Relaxed structures from a DFT study of an O vacancy holding one H in amorphous InGaZnO4

They can include metastable forms and reference structures, such as a clean host or a free molecule. Learned potentials proposed many of the starting structures, and made any amorphous part.

A periodic cell (Ga24HIn24O95Zn24, charge +1), relaxed in HSE06:
168
Lattice="12.9229 0 0 0 12.9229 0 0 0 12.9229" pbc="T T T"
O 5.746 0.671 0.148
Ga 6.849 5.06 0.119
O 8.495 8.385 0.133
Ga 11.211 1.875 0.158
O 9.644 2.801 0.224
Ga 12.765 10.774 0.418
O 8.743 5.513 0.524
In 3.764 0.439 0.734
O 1.553 4.015 0.681
O 11.298 9.815 0.839
O 10.89 0.091 0.975
Ga 9.608 7.092 0.994
O 6.448 10.467 1.028
Ga 3.357 4.166 1.19
In 6.718 8.412 1.233
O 8.085 0.039 1.342
O 4.655 8.154 1.285
O 3.43 11.068 1.371
Ga 0.22 0.732 1.733
O 12.091 2.318 1.744
O 6.738 4.008 1.671
O 0.418 11.815 1.742
In 9.053 3.926 1.839
Ga 1.77 6.939 1.772
Zn 6.539 0.95 1.932
In 12.742 4.386 1.938
O 2.104 0.922 2.027
O 3.243 5.87 2.118
Ga 5.145 10.999 2.147
Ga 9.599 12.665 2.269
O 10.313 7.572 2.591
O 4.975 12.758 2.592
O 0.382 6.263 2.724
O 7.209 7.146 2.73
O 2.178 8.533 2.651
Zn 10.798 9.494 2.722
Zn 2.179 11.843 2.652
O 3.684 3.374 2.876
O 10.826 4.404 2.868
Ga 3.98 8.375 2.936
O 9.746 11.11 3.207
Ga 6.531 3.658 3.468
O 9.805 1.032 3.584
O 4.988 9.83 3.553
O 12.831 0.799 3.679
O 6.393 1.81 3.738
In 2.098 2.235 3.812
In 11.394 2.381 3.845
O 8.388 3.534 3.768
Zn 3.83 5.138 3.829
O 0.445 3.493 3.859
Zn 10.679 6.149 3.873
Zn 1.23 9.39 4.131
O 12.264 9.981 4.082
Ga 6.318 6.791 4.219
O 4.483 7.255 4.299
O 1.792 11.274 4.393
Zn 5.036 0.539 4.454
Zn 8.238 1.639 4.511
O 5.833 4.968 4.569
Zn 0.867 6.343 4.635
In 12.666 12.005 4.704
O 3.23 0.986 4.918
H 9.306 5.832 4.894
Zn 9.217 11.61 4.979
Zn 5.802 10.131 5.248
O 2.625 5.457 5.344
O 12.12 5.777 5.399
Zn 9.249 4.259 5.519
O 1.535 8.018 5.494
O 6.889 7.658 5.705
O 10.161 8.167 5.689
Zn 11.343 9.634 5.731
O 7.912 10.344 5.682
O 10.898 3.07 5.81
Zn 12.733 3.939 5.847
O 5.184 12.017 5.776
Zn 3.316 7.289 5.851
Ga 8.428 8.587 6.032
O 10.918 11.725 6.046
O 8.325 0.326 6.098
In 2.789 12.281 6.115
O 7.616 3.277 6.306
O 1.508 2.99 6.356
O 0.661 12.77 6.512
Zn 6.141 4.509 6.678
Zn 10.959 6.562 6.687
Ga 2.751 4.282 6.756
O 4.433 3.621 7.042
Zn 6.752 11.695 6.985
O 2.371 10.483 7.054
Zn 1.216 8.933 7.188
O 5.763 9.784 7.189
Ga 7.734 1.758 7.255
O 12.327 9.586 7.401
O 9.71 5.092 7.452
O 3.992 7.661 7.641
In 0.861 1.593 7.832
Zn 3.968 9.923 7.809
In 9.819 12.734 7.786
In 6.173 7.861 7.884
O 8.528 8.021 7.872
In 12.576 11.557 7.929
O 2.884 0.698 7.961
O 6.246 1.111 8.029
O 6.762 5.851 7.972
In 10.596 3.317 8.222
O 12.628 3.419 8.226
O 9.245 1.756 8.32
O 2.228 5.252 8.256
In 4.441 2.059 8.43
Ga 8.545 6.123 8.43
O 11.305 7.192 8.455
O 11.93 0.6 8.571
O 7.811 11.982 8.632
In 10.393 9.04 8.705
O 10.516 11.113 8.837
Ga 2.892 6.861 8.892
O 1.417 7.974 8.949
Zn 0.739 4.55 9.324
O 4.036 10.83 9.481
Ga 12.694 7.475 9.609
O 0.916 11.674 9.636
Ga 6.517 0.033 9.707
O 6.187 8.537 9.941
In 2.912 12.566 9.891
O 4.778 0.692 10.12
O 1.415 1.481 10.119
O 4.584 3.352 10.09
O 8.828 6.178 10.241
Zn 8.339 10.858 10.155
O 10.225 3.748 10.278
O 11.935 8.955 10.423
O 9.086 9.086 10.368
O 12.751 5.893 10.52
O 3.74 6.466 10.455
In 12.594 0.377 10.598
Ga 5.241 10.016 10.57
Zn 0.443 10.18 10.701
O 7.397 1.195 10.823
Ga 3.731 4.68 10.911
O 6.495 11.358 10.914
O 1.861 4.301 10.986
In 7.688 7.641 11.117
In 8.801 2.59 11.217
O 10.618 1.049 11.374
In 10.655 5.448 11.375
In 5.574 2.178 11.613
O 7.038 3.71 11.819
O 4.084 9.302 11.837
O 12.004 11.556 11.758
In 1.712 2.444 12.014
In 10.352 9.226 12.03
O 9.05 11.209 11.995
O 2.898 12.283 11.996
Ga 0.818 5.412 12.19
Ga 10.37 12.345 12.25
O 10.75 7.19 12.448
O 6.319 6.782 12.503
In 4.061 7.189 12.468
O 1.216 9.907 12.459
O 0.112 1.264 12.599
Ga 2.933 10.519 12.593
O 4.304 4.985 12.67
O 3.62 2.393 12.811
O 12.127 4.71 12.796
O 1.815 6.845 12.84
Zn 7.201 11.92 12.806
